Relaxed surfaces of DyPtAl (Pnma)

Miller indices refer to the conventional cell with roughly a = 6.9 Å, b = 4.4 Å, c = 7.7 Å. A slab's termination, or an adsorbate's site, needn't be the most stable one. Unless it was free, the lattice is the bulk crystal's, which may come from another functional.

A (101) slab (8 Al, 8 Dy and 8 Pt atoms), relaxed in r2SCAN:
24
Lattice="4.4089 0 0 0 10.322 0 0 0 24.0436" pbc="T T F"
Dy 3.307 9.74 7.753
Dy 1.102 4.841 7.998
Pt 1.102 7.657 7.97
Al 3.307 2.526 8.376
Pt 1.102 1.181 8.789
Al 3.307 6.953 8.967
Pt 3.307 4.556 9.921
Al 1.102 9.164 9.928
Al 1.102 3.141 10.537
Dy 3.307 0.93 10.915
Dy 1.102 6.333 11.241
Pt 3.307 8.413 11.163
Dy 3.307 3.989 12.803
Pt 1.102 1.91 12.88
Dy 1.102 9.392 13.128
Al 3.307 7.181 13.507
Al 3.307 1.159 14.115
Pt 1.102 5.766 14.122
Al 1.102 3.369 15.077
Pt 3.307 9.141 15.254
Al 1.102 7.796 15.667
Dy 3.307 5.481 16.046
Pt 3.307 2.665 16.074
Dy 1.102 0.582 16.29

A (210) slab (16 Al, 16 Dy and 16 Pt atoms), relaxed in r2SCAN:
48
Lattice="7.7035 0 0 0 11.1783 0 0 0 25.0652" pbc="T T F"
Pt 0.989 0.435 7.986
Dy 2.408 2.93 7.994
Pt 2.863 6.024 7.986
Dy 1.444 8.519 7.994
Al 0.455 5.38 8.426
Al 3.397 10.969 8.426
Al 7.093 2.436 8.521
Al 4.462 8.025 8.521
Dy 5.248 4.945 9.008
Dy 6.307 10.534 9.008
Pt 4.696 1.891 9.265
Pt 6.859 7.48 9.265
Pt 0.917 3.765 10.399
Pt 2.935 9.354 10.399
Dy 1.385 0.766 10.681
Dy 2.466 6.355 10.681
Al 3.358 3.216 11.061
Al 0.494 8.805 11.061
Al 4.349 0.27 11.277
Al 7.206 5.859 11.277
Dy 6.287 2.745 11.699
Dy 5.269 8.334 11.699
Pt 4.732 5.299 11.962
Pt 6.823 10.888 11.962
Pt 2.971 1.657 13.103
Pt 0.88 7.246 13.103
Dy 1.417 4.211 13.366
Dy 2.435 9.8 13.366
Al 0.497 1.097 13.788
Al 3.354 6.686 13.788
Al 4.346 3.74 14.004
Al 7.21 9.329 14.004
Dy 5.237 0.6 14.384
Dy 6.318 6.19 14.384
Pt 6.787 3.191 14.666
Pt 4.769 8.78 14.666
Pt 3.007 5.065 15.8
Pt 0.844 10.654 15.8
Dy 2.455 2.011 16.057
Dy 1.397 7.6 16.057
Al 0.61 4.52 16.544
Al 3.241 10.109 16.544
Al 7.249 1.576 16.639
Al 4.307 7.165 16.639
Pt 4.841 0.932 17.079
Dy 5.296 4.026 17.071
Pt 6.715 6.521 17.079
Dy 6.259 9.615 17.071

A (100) slab (8 Al, 8 Dy and 8 Pt atoms), relaxed in r2SCAN:
24
Lattice="4.4089 0 0 0 7.7035 0 0 0 28.6731" pbc="T T F"
Dy 1.102 5.243 7.874
Al 1.102 0.545 8.6
Pt 3.307 6.721 8.983
Pt 1.102 2.962 9.439
Al 3.307 4.308 9.888
Dy 3.307 1.39 10.644
Dy 1.102 6.268 11.114
Al 1.102 3.334 11.943
Pt 3.307 4.727 12.451
Pt 1.102 0.866 12.758
Al 3.307 7.199 13.354
Dy 3.307 2.441 14.13
Dy 1.102 5.262 14.543
Al 1.102 0.505 15.319
Pt 3.307 6.838 15.915
Pt 1.102 2.976 16.222
Al 3.307 4.37 16.73
Dy 3.307 1.436 17.559
Dy 1.102 6.314 18.03
Al 1.102 3.395 18.786
Pt 3.307 4.742 19.234
Pt 1.102 0.983 19.69
Al 3.307 7.159 20.073
Dy 3.307 2.46 20.799

A (112) slab (16 Al, 16 Dy and 16 Pt atoms), relaxed in r2SCAN:
48
Lattice="8.1633 0 0 -3.4008 10.6966 0 0 0 24.7776" pbc="T T F"
Al 1.556 7.471 7.819
Pt 2.71 2.831 8.016
Dy 5.008 4.706 8.006
Pt -0.204 5.601 8.035
Dy 3.697 9.86 8.155
Al 2.237 0.34 8.349
Al 4.897 1.534 8.346
Dy -0.207 2.741 8.573
Dy -1.511 7.885 8.737
Pt 3.76 7.089 8.993
Pt 0.914 9.731 8.975
Al 2.03 5.015 9.087
Pt 0.436 0.341 10.28
Al -0.827 5.192 10.393
Pt 5.703 3.172 10.5
Dy 2.784 2.311 10.683
Dy 1.418 7.456 10.896
Al 4.505 8.572 10.964
Al -0.78 9.824 11.04
Dy 5.707 0.23 11.211
Dy 4.289 5.436 11.491
Al -0.289 2.482 11.747
Pt 1.335 4.594 11.671
Pt -1.528 7.336 11.701
Al 5.052 2.667 13.031
Pt 3.428 0.555 13.106
Pt 2.89 8.51 13.076
Dy -2.927 10.41 13.287
Dy -0.944 4.918 13.567
Al 2.141 6.021 13.737
Al 5.02 7.274 13.814
Dy -0.057 8.389 13.881
Dy 1.978 2.838 14.094
Pt 7.223 1.976 14.277
Al 2.189 10.653 14.385
Pt 4.327 4.807 14.498
Al 2.733 0.134 15.691
Pt 0.448 6.115 15.803
Pt -2.399 8.756 15.785
Dy 2.873 7.96 16.041
Dy 4.97 2.407 16.205
Al -0.135 3.614 16.432
Al 2.526 4.808 16.429
Dy 5.828 5.985 16.622
Pt 1.565 10.244 16.743
Dy 7.918 0.443 16.771
Pt 2.052 2.318 16.762
Al -0.194 8.375 16.959
